Relaxed surfaces of LaLiSn (Pnma)

Miller indices refer to the conventional cell with roughly a = 7.8 Å, b = 4.7 Å, c = 8.3 Å. A slab's termination, or an adsorbate's site, needn't be the most stable one. Unless it was free, the lattice is the bulk crystal's, which may come from another functional.

A (101) slab with N added as an adsorbate (16 La, 16 Li, 1 N and 16 Sn atoms), relaxed in RPBE with the first 30 atoms held:
49
Lattice="9.774 0 0 0 11.6376 0 0 0 25.1063" pbc="T T F"
La 3.665 1.842 6.832
La 8.552 1.842 6.832
Sn 1.222 11.249 6.808
Sn 6.109 11.249 6.808
La 1.222 7.93 6.93
La 6.109 7.93 6.93
Li 3.665 5.517 7.017
Li 8.552 5.517 7.017
Sn 1.222 4.33 7.56
Sn 6.109 4.33 7.56
Li 3.665 10.338 7.8
Li 8.552 10.338 7.8
Li 1.222 1.801 9.004
Li 6.109 1.801 9.004
Sn 3.665 7.82 9.121
Sn 8.552 7.82 9.121
Li 1.222 6.533 9.907
Li 6.109 6.533 9.907
La 3.665 4.301 10.014
La 8.552 4.301 10.014
La 1.222 10.236 10.049
La 6.109 10.236 10.049
Sn 3.665 0.978 10.231
Sn 8.552 0.978 10.231
Sn 1.222 5.134 12.376
Sn 6.109 5.134 12.376
La 1.222 1.811 12.593
La 6.109 1.811 12.593
La 3.665 7.514 12.557
La 8.552 7.514 12.557
Li 3.665 11.163 12.763
Li 8.552 11.163 12.765
Sn 1.222 9.741 13.208
Sn 6.108 9.896 13.416
Li 3.66 4.319 13.581
Li 8.557 4.319 13.581
Li 1.221 7.301 14.733
Sn 3.65 1.843 15.003
Sn 8.567 1.843 15.003
Li 6.108 7.601 15.067
Li 6.109 0.458 15.488
La 1.222 4.25 15.802
La 6.108 4.231 15.78
Sn 3.666 6.398 15.78
Sn 8.551 6.397 15.78
La 3.149 9.935 15.981
La 9.072 9.934 15.983
Li 1.222 0.767 16.229
N 1.223 10.499 16.693

A (101) slab (16 La, 16 Li and 16 Sn atoms), relaxed in RPBE with the first 30 atoms held:
48
Lattice="9.774 0 0 0 11.6376 0 0 0 25.1063" pbc="T T F"
La 3.665 1.842 6.832
La 8.552 1.842 6.832
Sn 1.222 11.249 6.808
Sn 6.109 11.249 6.808
La 1.222 7.93 6.93
La 6.109 7.93 6.93
Li 3.665 5.517 7.017
Li 8.552 5.517 7.017
Sn 1.222 4.33 7.56
Sn 6.109 4.33 7.56
Li 3.665 10.338 7.8
Li 8.552 10.338 7.8
Li 1.222 1.801 9.004
Li 6.109 1.801 9.004
Sn 3.665 7.82 9.121
Sn 8.552 7.82 9.121
Li 1.222 6.533 9.907
Li 6.109 6.533 9.907
La 3.665 4.301 10.014
La 8.552 4.301 10.014
La 1.222 10.236 10.049
La 6.109 10.236 10.049
Sn 3.665 0.978 10.231
Sn 8.552 0.978 10.231
Sn 1.222 5.134 12.376
Sn 6.109 5.134 12.376
La 1.222 1.811 12.593
La 6.109 1.811 12.593
La 3.665 7.514 12.557
La 8.552 7.514 12.557
Li 3.667 11.222 12.693
Li 8.551 11.222 12.693
Sn 1.222 9.944 13.478
Sn 6.109 9.941 13.481
Li 3.665 4.313 13.598
Li 8.552 4.313 13.598
Li 1.222 7.434 14.805
Li 6.109 7.445 14.825
Sn 3.666 1.791 15.044
Sn 8.552 1.792 15.044
Li 1.222 0.626 15.614
Li 6.109 0.612 15.599
La 3.661 9.845 15.673
La 8.557 9.845 15.673
La 1.222 4.29 15.773
La 6.109 4.29 15.769
Sn 3.664 6.517 15.795
Sn 8.553 6.517 15.795
